Relaxed structures from a DFT study of Cu substituting for Ni at the coincidence interface of NiAl(110) with O-terminated α-quartz SiO2(0001)

They can include metastable forms and reference structures, such as a clean host or a free molecule. Learned potentials proposed many of the starting structures, and made any amorphous part.

A slab (Al92CuNi91O96Si40, net moment 1.9 μB), relaxed in r2SCAN with the first 54 atoms held:
320
Lattice="8.5906 0 0 0 20.2483 0 0 0 36.5" pbc="T T F"
Si 1.721 12.199 15.049
O 2.204 10.683 15.067
Si 1.805 7.101 15.336
Si 5.924 9.851 15.316
Si 1.688 17.089 15.341
Si 6.051 14.707 15.378
Si 6.151 19.43 15.353
Si 1.35 2.234 15.541
Si 5.831 4.633 15.468
O 5.475 0.411 16.125
O 1.165 8.38 16.137
O 6.087 8.532 16.229
O 5.422 11.062 16.289
O 6.557 13.489 16.318
O 2.344 15.921 16.283
O 1.01 3.581 16.354
O 2.326 6.003 16.386
O 5.229 15.69 16.383
O 0.728 17.831 16.438
O 6.41 18.176 16.367
O 6.87 3.853 16.504
Al 2.36 9.73 16.47
O 1.416 0.973 16.603
O 4.889 5.296 16.65
O 1.46 12.817 16.575
Al 8.49 4.444 17.481
Al 3.287 5 17.531
Al 5.874 12.322 17.498
Al 5.809 16.915 17.548
Al 3.006 16.685 17.829
Al 0.069 16.781 17.811
Al 0.117 0.612 17.944
Al 2.833 0.674 17.907
Al 5.644 0.659 17.853
Al 0.334 8.46 17.875
Al 0.188 12.48 17.932
Al 2.891 12.56 17.924
Ni 1.487 14.754 17.912
Al 5.774 8.43 17.958
Ni 4.417 14.513 18.017
Ni 7.367 14.653 18.017
Al 5.869 4.613 18.116
Ni 4.17 10.477 18.078
Ni 1.561 18.764 18.133
Ni 7.201 18.951 18.122
Ni 7.101 2.482 18.219
Ni 1.925 3.15 18.195
Ni 1.363 6.28 18.234
Ni 4.206 18.799 18.171
Ni 4.3 2.659 18.31
Ni 7.466 6.517 18.319
Ni 7.521 10.481 18.267
Ni 2.962 8.428 18.371
Ni 1.549 10.507 18.466
O 3.619 18.618 6.503
O 4.515 12.816 6.595
O 8.091 16.007 6.604
O 0.29 10.149 6.721
O 0.008 0.397 6.842
O 4.613 2.853 6.846
O 8.556 5.292 6.849
O 4.348 7.269 6.87
O 5.252 11.875 7.679
O 0.922 4.362 7.765
O 5.013 16.924 7.787
O 0.91 19.726 7.814
O 5.273 1.829 7.908
O 0.965 9.303 7.918
Si 7.526 16.324 8.049
Si 3.848 18.122 8.016
O 5.217 6.63 8.069
Si 4.05 12.869 8.143
Si 8.335 10.337 8.232
O 6.291 17.476 8.17
Si 8.286 0.37 8.428
Si 4.067 2.819 8.366
Si 8.296 5.201 8.44
Si 3.971 7.627 8.402
O 2.629 12.287 8.579
O 6.916 9.771 8.678
O 6.962 14.955 8.741
O 2.579 17.402 8.699
O 2.62 2.279 8.757
O 7.056 4.423 9.072
O 2.669 7.04 9.105
O 4.365 9.041 9.066
O 0.115 11.643 9.106
O 4.424 14.099 9.107
O 8.553 17.045 9.089
O 4.403 19.228 9.071
O 7.014 19.92 9.056
O 0.128 1.6 9.385
O 4.447 3.979 9.425
O 0.092 6.423 9.422
Si 5.734 9.573 9.749
Si 1.529 12.128 9.748
Si 5.808 14.618 9.795
Si 1.382 17.335 9.763
Si 5.695 19.638 9.929
Si 1.565 2.074 9.953
Si 5.845 4.386 10.13
Si 1.427 6.998 10.13
O 5.404 10.953 10.513
O 1.347 13.518 10.525
O 1.286 18.725 10.611
O 5.352 0.792 10.682
O 1.101 8.476 10.688
O 5.471 15.913 10.691
O 1.327 3.46 10.762
O 5.668 5.838 10.816
O 6.234 8.461 10.814
O 2.007 10.986 10.79
O 6.308 13.432 10.779
O 1.711 16.149 10.815
O 2.147 0.959 10.963
O 6.001 18.515 11.057
O 6.157 3.274 11.268
O 1.823 5.999 11.356
Si 1.655 9.666 11.636
Si 5.829 12.111 11.555
Si 1.588 14.736 11.551
Si 6.063 7.13 11.69
Si 5.788 17.074 11.746
Si 1.777 19.813 11.689
Si 5.725 1.824 11.849
Si 1.515 4.524 11.953
O 3.014 9.156 12.33
O 2.977 14.538 12.372
O 7.461 6.892 12.469
O 7.064 11.631 12.461
O 4.531 12.423 12.475
O 0.284 14.746 12.534
O 3.07 19.315 12.512
O 7.151 16.768 12.577
O 4.381 2.006 12.743
O 0.517 10.003 12.728
O 4.487 17.106 12.729
O 0.581 20.117 12.73
O 6.929 1.28 12.767
O 0.125 4.592 12.815
O 4.872 7.338 12.763
O 2.749 4.113 12.926
Si 3.886 13.626 13.338
Si 3.948 8.472 13.431
Si 8.174 15.881 13.443
Si 8.122 11.023 13.493
Si 3.876 18.369 13.533
Si 8.121 0.66 13.641
Si 8.047 5.869 13.561
Si 3.683 3.058 13.719
O 0.822 16.733 14.042
O 4.851 9.607 14.132
O 5.101 14.361 14.114
O 5.176 19.107 14.118
O 0.358 12.251 14.18
O 0.23 1.9 14.435
O 0.664 6.548 14.374
O 4.873 3.827 14.5
O 2.901 13.115 14.499
O 6.825 5.527 14.576
O 3.068 7.731 14.57
O 7.354 10.218 14.66
O 7.587 19.859 14.744
O 2.796 2.309 14.84
O 7.402 15.331 14.755
O 2.925 17.975 14.787
Ni 7.176 16.691 19.721
Ni 4.481 12.615 19.769
Ni 7.213 12.614 19.828
Ni 1.524 16.649 19.847
Ni 4.454 16.679 19.779
Ni 7.221 0.533 19.925
Al 0.119 14.62 19.904
Al 2.965 14.636 19.874
Al 5.851 14.645 19.903
Ni 1.517 0.44 19.985
Ni 4.358 0.493 19.992
Al 0.158 2.541 19.961
Ni 7.337 4.528 20.027
Ni 4.301 4.556 20.019
Al 5.813 6.529 20.04
Al 2.989 6.612 20.007
Ni 7.273 8.547 19.994
Al 5.837 10.588 19.981
Ni 1.553 12.592 20.019
Al 0.063 18.699 19.985
Al 5.8 18.743 19.991
Al 5.795 2.545 20.13
Ni 1.557 4.578 20.14
Ni 4.519 8.58 20.125
Al 2.918 18.689 20.056
Al 2.914 2.481 20.177
Al 0.156 6.57 20.218
Ni 1.479 8.593 20.245
Al 0.076 10.595 20.238
Al 3.062 10.558 20.167
Ni 1.544 14.632 21.887
Ni 7.242 14.646 21.925
Ni 4.416 14.661 21.898
Al 0.072 16.654 21.902
Al 2.969 16.654 21.908
Al 5.833 16.675 21.913
Al 0.079 0.475 22
Al 2.943 0.461 22.047
Al 5.822 0.475 22.018
Ni 7.282 2.498 22.029
Al 0.08 12.64 22.014
Al 3.02 12.635 21.995
Al 5.82 12.638 21.956
Ni 1.486 18.679 22.013
Ni 4.399 18.68 21.994
Ni 7.248 18.695 22.005
Ni 1.484 2.499 22.087
Ni 4.388 2.5 22.093
Al 0.103 4.529 22.117
Al 2.965 4.532 22.124
Al 5.829 4.521 22.074
Ni 4.409 6.541 22.052
Ni 7.232 6.525 22.098
Ni 1.588 6.559 22.138
Al 3 8.57 22.13
Al 5.866 8.563 22.103
Ni 1.573 10.609 22.132
Ni 4.457 10.599 22.108
Ni 7.203 10.625 22.109
Al 0.077 8.573 22.154
Ni 1.53 16.657 23.933
Ni 1.506 0.496 24.049
Ni 4.399 0.473 24.047
Ni 7.253 0.474 24.041
Ni 1.566 12.612 24.023
Ni 7.22 12.632 24.044
Al 0.104 14.642 23.954
Al 2.967 14.647 23.951
Al 5.818 14.66 23.958
Ni 4.389 16.686 23.969
Ni 7.246 16.667 23.994
Al 0.101 18.694 24.016
Al 2.935 18.697 24.003
Al 5.819 18.695 24.018
Al 0.085 2.515 24.102
Al 2.952 2.503 24.095
Al 5.84 2.49 24.097
Ni 4.416 4.502 24.137
Al 2.998 6.544 24.146
Al 5.821 6.541 24.139
Al 0.102 6.55 24.129
Ni 4.42 8.567 24.125
Ni 7.264 8.573 24.149
Al 0.099 10.603 24.093
Al 2.988 10.6 24.104
Al 5.837 10.605 24.125
Ni 4.418 12.624 24.095
Ni 1.529 4.546 24.153
Ni 7.252 4.532 24.162
Ni 1.54 8.577 24.16
Ni 4.363 14.683 25.947
Al 0.104 12.628 25.988
Ni 1.542 14.629 25.978
Ni 7.27 14.664 25.957
Al 0.155 16.656 25.965
Al 2.922 16.672 26.001
Al 5.786 16.69 26.035
Ni 4.306 18.699 25.981
Ni 7.316 18.672 25.991
Al 5.829 0.415 26.089
Al 0.103 0.485 26.059
Al 2.944 0.482 26.053
Ni 1.531 2.508 26.104
Ni 4.399 2.479 26.114
Ni 7.254 2.498 26.115
Al 2.976 4.516 26.149
Ni 1.571 6.559 26.128
Ni 7.243 6.554 26.135
Al 2.992 8.583 26.135
Al 5.821 8.583 26.138
Ni 1.531 10.595 26.1
Ni 4.404 10.606 26.088
Ni 7.276 10.6 26.101
Al 3.001 12.624 26.119
Ni 1.527 18.707 26.073
Al 0.106 4.548 26.187
Al 5.819 4.523 26.183
Ni 4.4 6.553 26.201
Al 0.108 8.545 26.183
Al 5.792 12.674 26.19
Ni 1.483 12.642 27.928
Ni 7.381 12.59 27.935
Ni 7.354 16.634 27.885
Ni 5.796 18.603 27.873
Ni 1.555 0.454 27.991
Ni 4.361 0.48 28.02
Ni 7.28 0.509 28.017
Cu 5.835 14.662 27.99
Ni 4.309 16.596 27.973
Ni 1.57 4.477 28.069
Ni 0.121 6.471 28.103
Ni 1.58 8.629 28.089
Ni 4.389 8.664 28.07
Ni 7.245 8.65 28.087
Al 0.085 14.599 28.075
Al 2.964 14.62 28.072
Ni 1.473 16.701 28.06
Al 0.03 18.763 28.096
Al 0.117 2.473 28.222
Al 2.968 2.483 28.234
Al 5.818 2.459 28.169
Ni 7.251 4.489 28.154
Ni 4.365 4.572 28.167
Al 5.904 6.65 28.224
Al 0.13 10.644 28.221
Al 2.961 10.676 28.162
Al 5.85 10.65 28.152
Al 3.042 18.671 28.156
Al 2.882 6.58 28.273
Al 5.887 17.097 29.713
Al 5.855 19.942 29.716
Al 0.105 7.994 29.79
Al 8.554 16.701 29.947
Al 5.827 4.551 29.999

A slab (Al92CuNi91O96Si40, net moment 2.1 μB), relaxed in r2SCAN with the first 54 atoms held:
320
Lattice="8.5906 0 0 0 20.2483 0 0 0 36.5" pbc="T T F"
Si 1.721 12.199 15.049
O 2.204 10.683 15.067
Si 1.805 7.101 15.336
Si 5.924 9.851 15.316
Si 1.688 17.089 15.341
Si 6.051 14.707 15.378
Si 6.151 19.43 15.353
Si 1.35 2.234 15.541
Si 5.831 4.633 15.468
O 5.475 0.411 16.125
O 1.165 8.38 16.137
O 6.087 8.532 16.229
O 5.422 11.062 16.289
O 6.557 13.489 16.318
O 2.344 15.921 16.283
O 1.01 3.581 16.354
O 2.326 6.003 16.386
O 5.229 15.69 16.383
O 0.728 17.831 16.438
O 6.41 18.176 16.367
O 6.87 3.853 16.504
Al 2.36 9.73 16.47
O 1.416 0.973 16.603
O 4.889 5.296 16.65
O 1.46 12.817 16.575
Al 8.49 4.444 17.481
Al 3.287 5 17.531
Al 5.874 12.322 17.498
Al 5.809 16.915 17.548
Al 3.006 16.685 17.829
Al 0.069 16.781 17.811
Al 0.117 0.612 17.944
Al 2.833 0.674 17.907
Al 5.644 0.659 17.853
Al 0.334 8.46 17.875
Al 0.188 12.48 17.932
Al 2.891 12.56 17.924
Ni 1.487 14.754 17.912
Al 5.774 8.43 17.958
Ni 4.417 14.513 18.017
Ni 7.367 14.653 18.017
Al 5.869 4.613 18.116
Ni 4.17 10.477 18.078
Ni 1.561 18.764 18.133
Ni 7.201 18.951 18.122
Ni 7.101 2.482 18.219
Ni 1.925 3.15 18.195
Ni 1.363 6.28 18.234
Ni 4.206 18.799 18.171
Ni 4.3 2.659 18.31
Ni 7.466 6.517 18.319
Ni 7.521 10.481 18.267
Ni 2.962 8.428 18.371
Ni 1.549 10.507 18.466
O 3.619 18.617 6.503
O 4.513 12.818 6.594
O 8.093 16.006 6.605
O 0.291 10.148 6.721
O 0.008 0.393 6.843
O 4.613 2.854 6.846
O 8.556 5.291 6.849
O 4.349 7.269 6.87
O 5.251 11.876 7.677
O 0.922 4.362 7.765
O 5.014 16.924 7.787
O 0.911 19.724 7.816
O 5.273 1.83 7.907
O 0.965 9.303 7.919
Si 7.527 16.323 8.05
Si 3.849 18.122 8.016
O 5.217 6.63 8.07
Si 4.05 12.869 8.143
Si 8.335 10.337 8.233
O 6.293 17.476 8.17
Si 8.287 0.368 8.429
Si 4.067 2.82 8.366
Si 8.296 5.2 8.44
Si 3.971 7.627 8.402
O 2.628 12.287 8.579
O 6.916 9.771 8.678
O 6.962 14.954 8.742
O 2.58 17.402 8.699
O 2.621 2.279 8.757
O 7.056 4.423 9.072
O 2.668 7.04 9.104
O 4.365 9.041 9.066
O 0.115 11.643 9.105
O 4.423 14.099 9.107
O 8.553 17.044 9.09
O 4.403 19.228 9.07
O 7.016 19.919 9.058
O 0.129 1.6 9.385
O 4.447 3.979 9.425
O 0.092 6.423 9.421
Si 5.734 9.573 9.749
Si 1.529 12.128 9.748
Si 5.807 14.618 9.795
Si 1.383 17.335 9.763
Si 5.695 19.638 9.929
Si 1.565 2.074 9.953
Si 5.846 4.386 10.131
Si 1.427 6.998 10.13
O 5.403 10.953 10.512
O 1.347 13.518 10.525
O 1.288 18.725 10.611
O 5.352 0.792 10.682
O 1.101 8.476 10.689
O 5.47 15.913 10.69
O 1.327 3.46 10.762
O 5.669 5.838 10.816
O 6.233 8.461 10.814
O 2.006 10.986 10.79
O 6.307 13.432 10.78
O 1.713 16.149 10.815
O 2.147 0.959 10.963
O 5.999 18.515 11.058
O 6.157 3.274 11.268
O 1.823 5.998 11.356
Si 1.654 9.666 11.636
Si 5.829 12.111 11.555
Si 1.589 14.736 11.551
Si 6.063 7.13 11.69
Si 5.788 17.074 11.746
Si 1.777 19.813 11.689
Si 5.725 1.824 11.849
Si 1.516 4.524 11.953
O 3.014 9.156 12.33
O 2.978 14.537 12.372
O 7.461 6.893 12.469
O 7.064 11.631 12.46
O 4.531 12.422 12.476
O 0.285 14.746 12.535
O 3.07 19.315 12.512
O 7.151 16.767 12.577
O 4.381 2.006 12.743
O 0.517 10.003 12.729
O 4.487 17.105 12.73
O 0.581 20.116 12.73
O 6.929 1.279 12.767
O 0.125 4.592 12.814
O 4.872 7.338 12.763
O 2.749 4.112 12.925
Si 3.886 13.626 13.338
Si 3.948 8.472 13.431
Si 8.174 15.881 13.443
Si 8.122 11.023 13.493
Si 3.876 18.368 13.533
Si 8.121 0.66 13.641
Si 8.047 5.869 13.561
Si 3.683 3.058 13.719
O 0.822 16.733 14.042
O 4.851 9.607 14.132
O 5.102 14.361 14.114
O 5.176 19.107 14.118
O 0.359 12.251 14.18
O 0.23 1.899 14.435
O 0.664 6.548 14.374
O 4.873 3.827 14.5
O 2.901 13.115 14.5
O 6.825 5.526 14.576
O 3.068 7.731 14.569
O 7.354 10.218 14.66
O 7.588 19.859 14.744
O 2.796 2.309 14.84
O 7.402 15.331 14.755
O 2.925 17.975 14.787
Ni 7.176 16.69 19.719
Ni 4.48 12.614 19.769
Ni 7.212 12.614 19.825
Ni 1.524 16.649 19.848
Ni 4.454 16.68 19.778
Ni 7.221 0.533 19.926
Al 0.119 14.62 19.903
Al 2.965 14.636 19.872
Al 5.851 14.645 19.9
Ni 1.517 0.437 19.988
Ni 4.359 0.492 19.993
Al 0.158 2.54 19.962
Ni 7.338 4.528 20.027
Ni 4.3 4.556 20.018
Al 5.814 6.528 20.042
Al 2.988 6.612 20.008
Ni 7.273 8.548 19.998
Al 5.836 10.587 19.98
Ni 1.553 12.592 20.018
Al 0.062 18.698 19.987
Al 5.802 18.743 19.992
Al 5.794 2.545 20.13
Ni 1.555 4.577 20.14
Ni 4.52 8.578 20.125
Al 2.919 18.689 20.058
Al 2.914 2.48 20.177
Al 0.156 6.569 20.218
Ni 1.478 8.593 20.246
Al 0.077 10.595 20.237
Al 3.061 10.555 20.167
Ni 1.546 14.633 21.887
Ni 7.239 14.642 21.924
Ni 4.417 14.658 21.893
Al 0.066 16.654 21.898
Al 2.978 16.654 21.904
Al 5.835 16.673 21.911
Al 0.077 0.473 22.003
Al 2.946 0.459 22.049
Al 5.823 0.475 22.021
Ni 7.282 2.497 22.029
Ni 4.407 6.538 22.049
Al 0.078 12.638 22.009
Al 3.021 12.632 21.991
Al 5.819 12.634 21.953
Ni 1.487 18.678 22.015
Ni 4.405 18.679 21.998
Ni 7.245 18.694 22.013
Ni 1.484 2.494 22.086
Ni 4.389 2.5 22.095
Al 0.104 4.526 22.118
Al 2.962 4.531 22.123
Al 5.83 4.521 22.072
Ni 7.236 6.524 22.102
Ni 1.583 6.558 22.142
Al 2.998 8.568 22.131
Al 5.864 8.56 22.104
Ni 1.573 10.61 22.132
Ni 4.456 10.593 22.109
Ni 7.202 10.621 22.107
Al 0.077 8.571 22.158
Al 0.104 14.64 23.946
Al 2.972 14.646 23.943
Ni 1.535 16.661 23.904
Ni 1.509 0.49 24.048
Ni 7.249 0.472 24.048
Ni 1.564 12.613 24.015
Ni 7.217 12.63 24.035
Al 5.817 14.656 23.96
Ni 4.405 16.685 23.974
Ni 7.234 16.667 23.999
Al 0.093 18.694 24.022
Al 2.947 18.698 24.006
Al 5.821 18.692 24.032
Ni 4.405 0.475 24.053
Al 0.086 2.511 24.102
Al 2.952 2.501 24.094
Al 5.84 2.491 24.098
Ni 4.416 4.505 24.128
Al 0.102 6.549 24.142
Al 2.993 6.544 24.143
Al 5.822 6.539 24.135
Ni 4.419 8.564 24.125
Al 0.095 10.604 24.093
Al 2.989 10.596 24.104
Al 5.834 10.604 24.124
Ni 4.419 12.618 24.092
Ni 1.525 4.541 24.155
Ni 7.256 4.531 24.159
Ni 1.538 8.575 24.166
Ni 7.261 8.571 24.151
Ni 7.285 14.668 25.948
Al 0.177 16.657 25.926
Al 2.95 0.477 26.05
Al 0.095 12.626 25.986
Ni 1.546 14.617 25.968
Ni 4.352 14.682 25.953
Al 2.911 16.672 25.96
Ni 4.332 18.69 26.007
Ni 7.296 18.657 26.025
Al 5.832 0.407 26.101
Al 0.103 0.48 26.055
Ni 1.534 2.503 26.105
Ni 4.399 2.475 26.114
Ni 7.254 2.492 26.114
Al 2.978 4.516 26.139
Ni 1.57 6.564 26.144
Ni 7.237 6.556 26.147
Al 2.993 8.584 26.136
Al 5.818 8.583 26.14
Ni 1.533 10.596 26.097
Ni 4.408 10.608 26.095
Ni 7.258 10.613 26.099
Al 2.997 12.618 26.107
Al 5.786 16.662 26.09
Ni 1.532 18.715 26.056
Al 0.106 4.539 26.196
Al 5.817 4.521 26.171
Ni 4.399 6.553 26.178
Al 0.101 8.566 26.18
Al 5.78 12.706 26.199
Ni 1.482 12.639 27.919
Ni 7.348 12.615 27.936
Ni 4.184 16.59 27.945
Ni 7.459 16.66 27.854
Ni 1.552 0.463 27.983
Ni 4.353 0.462 28.019
Ni 7.298 0.496 28.018
Ni 5.87 14.756 27.953
Ni 1.491 16.681 28.031
Ni 5.79 18.535 27.962
Ni 1.61 4.477 28.066
Ni 7.21 4.479 28.149
Ni 1.581 8.611 28.104
Ni 7.236 8.632 28.105
Ni 4.386 8.676 28.075
Al 0.075 14.593 28.057
Al 2.983 14.574 28.075
Al 0.067 18.767 28.1
Al 5.818 2.445 28.16
Al 0.118 2.489 28.222
Al 2.971 2.474 28.237
Ni 4.37 4.551 28.16
Cu 0.114 6.46 28.151
Al 5.852 6.643 28.223
Al 5.852 10.65 28.155
Al 0.114 10.655 28.198
Al 2.948 10.675 28.166
Al 3.019 18.681 28.163
Al 2.936 6.58 28.276
Al 5.863 16.725 29.57
Al 5.854 19.987 29.698
Al 0.108 8.17 29.845
Al 5.803 4.531 30.01
Al 8.588 16.678 29.951

A slab (Al92CuNi91O96Si40, net moment 2 μB), relaxed in r2SCAN with the first 54 atoms held:
320
Lattice="8.5906 0 0 0 20.2483 0 0 0 36.5" pbc="T T F"
Si 1.721 12.199 15.049
O 2.204 10.683 15.067
Si 1.805 7.101 15.336
Si 5.924 9.851 15.316
Si 1.688 17.089 15.341
Si 6.051 14.707 15.378
Si 6.151 19.43 15.353
Si 1.35 2.234 15.541
Si 5.831 4.633 15.468
O 5.475 0.411 16.125
O 1.165 8.38 16.137
O 6.087 8.532 16.229
O 5.422 11.062 16.289
O 6.557 13.489 16.318
O 2.344 15.921 16.283
O 1.01 3.581 16.354
O 2.326 6.003 16.386
O 5.229 15.69 16.383
O 0.728 17.831 16.438
O 6.41 18.176 16.367
O 6.87 3.853 16.504
Al 2.36 9.73 16.47
O 1.416 0.973 16.603
O 4.889 5.296 16.65
O 1.46 12.817 16.575
Al 8.49 4.444 17.481
Al 3.287 5 17.531
Al 5.874 12.322 17.498
Al 5.809 16.915 17.548
Al 3.006 16.685 17.829
Al 0.069 16.781 17.811
Al 0.117 0.612 17.944
Al 2.833 0.674 17.907
Al 5.644 0.659 17.853
Al 0.334 8.46 17.875
Al 0.188 12.48 17.932
Al 2.891 12.56 17.924
Ni 1.487 14.754 17.912
Al 5.774 8.43 17.958
Ni 4.417 14.513 18.017
Ni 7.367 14.653 18.017
Al 5.869 4.613 18.116
Ni 4.17 10.477 18.078
Ni 1.561 18.764 18.133
Ni 7.201 18.951 18.122
Ni 7.101 2.482 18.219
Ni 1.925 3.15 18.195
Ni 1.363 6.28 18.234
Ni 4.206 18.799 18.171
Ni 4.3 2.659 18.31
Ni 7.466 6.517 18.319
Ni 7.521 10.481 18.267
Ni 2.962 8.428 18.371
Ni 1.549 10.507 18.466
O 3.619 18.617 6.503
O 4.512 12.819 6.593
O 8.093 16.004 6.605
O 0.291 10.146 6.722
O 0.009 0.392 6.843
O 4.613 2.855 6.846
O 8.554 5.292 6.849
O 4.35 7.269 6.871
O 5.25 11.877 7.675
O 0.921 4.362 7.764
O 5.014 16.924 7.786
O 0.912 19.724 7.817
O 5.272 1.83 7.907
O 0.965 9.302 7.92
Si 7.527 16.323 8.05
Si 3.849 18.122 8.016
O 5.218 6.63 8.071
Si 4.049 12.869 8.143
Si 8.335 10.336 8.233
O 6.293 17.476 8.169
Si 8.287 0.369 8.429
Si 4.066 2.82 8.366
Si 8.296 5.2 8.44
Si 3.971 7.627 8.402
O 2.628 12.287 8.579
O 6.916 9.77 8.678
O 6.962 14.954 8.743
O 2.581 17.401 8.699
O 2.62 2.28 8.757
O 7.056 4.422 9.073
O 2.668 7.04 9.104
O 4.365 9.041 9.066
O 0.115 11.643 9.105
O 4.423 14.099 9.107
O 8.554 17.044 9.089
O 4.404 19.228 9.07
O 7.016 19.919 9.058
O 0.128 1.6 9.385
O 4.447 3.98 9.425
O 0.092 6.423 9.421
Si 5.734 9.573 9.749
Si 1.528 12.128 9.747
Si 5.807 14.618 9.796
Si 1.383 17.335 9.763
Si 5.695 19.638 9.929
Si 1.565 2.074 9.953
Si 5.845 4.386 10.131
Si 1.427 6.998 10.13
O 5.403 10.954 10.512
O 1.347 13.518 10.525
O 1.288 18.725 10.611
O 5.352 0.792 10.682
O 1.102 8.476 10.688
O 5.47 15.913 10.69
O 1.327 3.46 10.763
O 5.668 5.838 10.816
O 6.233 8.461 10.814
O 2.006 10.986 10.79
O 6.307 13.432 10.78
O 1.712 16.149 10.815
O 2.147 0.958 10.962
O 5.999 18.515 11.057
O 6.157 3.275 11.269
O 1.823 5.998 11.356
Si 1.655 9.666 11.635
Si 5.829 12.111 11.556
Si 1.589 14.736 11.551
Si 6.063 7.13 11.69
Si 5.788 17.074 11.746
Si 1.777 19.813 11.688
Si 5.725 1.824 11.849
Si 1.515 4.524 11.953
O 3.014 9.156 12.329
O 2.978 14.537 12.372
O 7.461 6.893 12.469
O 7.064 11.63 12.46
O 4.531 12.421 12.476
O 0.285 14.746 12.535
O 3.07 19.315 12.512
O 7.151 16.767 12.577
O 4.381 2.006 12.743
O 0.518 10.003 12.728
O 4.487 17.105 12.73
O 0.581 20.117 12.729
O 6.929 1.28 12.767
O 0.125 4.592 12.814
O 4.872 7.338 12.764
O 2.749 4.113 12.926
Si 3.886 13.626 13.338
Si 3.948 8.472 13.431
Si 8.174 15.881 13.443
Si 8.122 11.023 13.493
Si 3.876 18.369 13.533
Si 8.121 0.66 13.641
Si 8.047 5.869 13.561
Si 3.683 3.058 13.719
O 0.822 16.733 14.042
O 4.851 9.607 14.132
O 5.102 14.361 14.114
O 5.176 19.108 14.118
O 0.359 12.251 14.18
O 0.23 1.899 14.435
O 0.664 6.548 14.374
O 4.873 3.827 14.499
O 2.901 13.115 14.5
O 6.825 5.526 14.576
O 3.068 7.731 14.57
O 7.354 10.218 14.66
O 7.588 19.859 14.744
O 2.796 2.309 14.84
O 7.402 15.331 14.755
O 2.925 17.975 14.787
Ni 7.176 16.69 19.719
Ni 4.481 12.615 19.768
Ni 7.212 12.614 19.826
Ni 1.525 16.65 19.849
Ni 4.454 16.678 19.779
Ni 7.221 0.532 19.927
Al 0.119 14.621 19.904
Al 2.965 14.636 19.872
Al 5.851 14.645 19.901
Ni 1.516 0.436 19.987
Ni 4.36 0.492 19.994
Al 0.157 2.539 19.962
Ni 7.338 4.528 20.024
Ni 4.3 4.555 20.017
Al 5.812 6.528 20.039
Al 2.989 6.611 20.006
Ni 7.272 8.547 19.997
Al 5.836 10.588 19.98
Ni 1.553 12.591 20.018
Al 0.061 18.697 19.989
Al 5.801 18.741 19.994
Al 5.795 2.544 20.13
Ni 1.556 4.576 20.139
Ni 4.519 8.578 20.127
Al 2.92 18.688 20.06
Al 2.914 2.478 20.177
Al 0.156 6.569 20.217
Ni 1.478 8.593 20.244
Al 0.076 10.595 20.237
Al 3.061 10.556 20.167
Ni 1.546 14.634 21.887
Ni 7.242 14.642 21.924
Ni 4.415 14.656 21.895
Al 0.07 16.654 21.903
Al 2.975 16.655 21.907
Al 5.834 16.672 21.912
Al 0.076 0.471 22.003
Al 2.946 0.458 22.05
Al 5.823 0.474 22.021
Ni 7.282 2.495 22.032
Al 0.08 12.638 22.011
Al 3.019 12.632 21.992
Al 5.82 12.634 21.953
Ni 1.489 18.678 22.017
Ni 4.405 18.679 22.005
Ni 7.243 18.692 22.019
Ni 1.483 2.493 22.085
Ni 4.389 2.499 22.093
Al 0.104 4.526 22.115
Al 2.962 4.529 22.122
Al 5.829 4.52 22.069
Ni 4.407 6.537 22.052
Ni 7.232 6.523 22.095
Ni 1.588 6.558 22.136
Al 2.998 8.568 22.129
Al 5.865 8.56 22.103
Ni 1.571 10.608 22.131
Ni 4.456 10.594 22.107
Ni 7.203 10.62 22.107
Al 0.077 8.571 22.154
Al 0.108 14.643 23.95
Al 2.967 14.647 23.947
Ni 1.538 16.667 23.919
Ni 1.507 0.489 24.045
Ni 1.563 12.611 24.023
Ni 7.221 12.627 24.037
Al 5.819 14.654 23.958
Ni 4.399 16.683 23.976
Ni 7.237 16.667 23.998
Al 0.094 18.694 24.023
Al 2.951 18.699 24.015
Al 5.819 18.692 24.039
Ni 4.406 0.475 24.053
Ni 7.248 0.47 24.051
Al 0.086 2.513 24.101
Al 2.95 2.502 24.092
Al 5.84 2.494 24.1
Ni 4.413 4.506 24.126
Al 2.995 6.545 24.145
Al 5.82 6.54 24.136
Al 0.102 6.551 24.127
Ni 4.419 8.567 24.126
Ni 7.262 8.572 24.148
Al 0.096 10.602 24.093
Al 2.987 10.597 24.102
Al 5.836 10.606 24.124
Ni 4.417 12.62 24.087
Ni 1.528 4.542 24.152
Ni 7.253 4.535 24.152
Ni 1.538 8.576 24.159
Ni 4.35 14.679 25.946
Ni 7.287 14.67 25.944
Al 0.17 16.662 25.939
Al 2.945 0.476 26.043
Al 0.098 12.627 25.991
Ni 1.547 14.626 25.983
Al 2.921 16.676 25.983
Ni 4.345 18.696 26.03
Ni 7.288 18.67 26.026
Al 5.829 0.43 26.101
Al 0.104 0.479 26.054
Ni 1.531 2.503 26.107
Ni 4.389 2.482 26.111
Ni 7.261 2.499 26.115
Al 2.972 4.519 26.145
Ni 1.566 6.562 26.128
Ni 7.242 6.554 26.132
Al 2.991 8.584 26.134
Al 5.819 8.583 26.137
Ni 1.53 10.593 26.097
Ni 4.406 10.608 26.086
Ni 7.267 10.608 26.101
Al 2.996 12.617 26.109
Al 5.784 16.654 26.074
Ni 1.531 18.711 26.055
Al 0.106 4.549 26.181
Al 5.818 4.522 26.174
Ni 4.399 6.554 26.197
Al 0.103 8.548 26.181
Al 5.783 12.695 26.191
Ni 1.483 12.639 27.925
Ni 7.351 12.602 27.939
Ni 5.86 14.688 27.935
Ni 7.424 16.654 27.861
Ni 1.554 0.466 27.983
Ni 4.324 0.468 28.024
Ni 7.304 0.484 28.024
Ni 4.226 16.592 27.97
Ni 1.481 16.664 28.045
Cu 5.797 18.553 28.038
Al 5.817 2.46 28.141
Ni 1.567 4.484 28.068
Ni 7.253 4.487 28.145
Ni 0.115 6.473 28.103
Ni 1.574 8.631 28.086
Ni 4.387 8.664 28.07
Ni 7.24 8.652 28.087
Al 0.064 14.588 28.061
Al 2.998 14.577 28.075
Al 0.088 18.754 28.103
Al 0.116 2.478 28.223
Al 2.964 2.493 28.236
Ni 4.363 4.573 28.159
Al 5.903 6.646 28.224
Al 0.12 10.651 28.214
Al 2.957 10.675 28.161
Al 5.843 10.65 28.151
Al 2.987 18.671 28.171
Al 2.882 6.583 28.269
Al 5.881 16.448 29.623
Al 5.819 20.242 29.747
Al 0.102 7.998 29.789
Al 5.826 4.524 29.989
Al 8.577 16.658 29.963
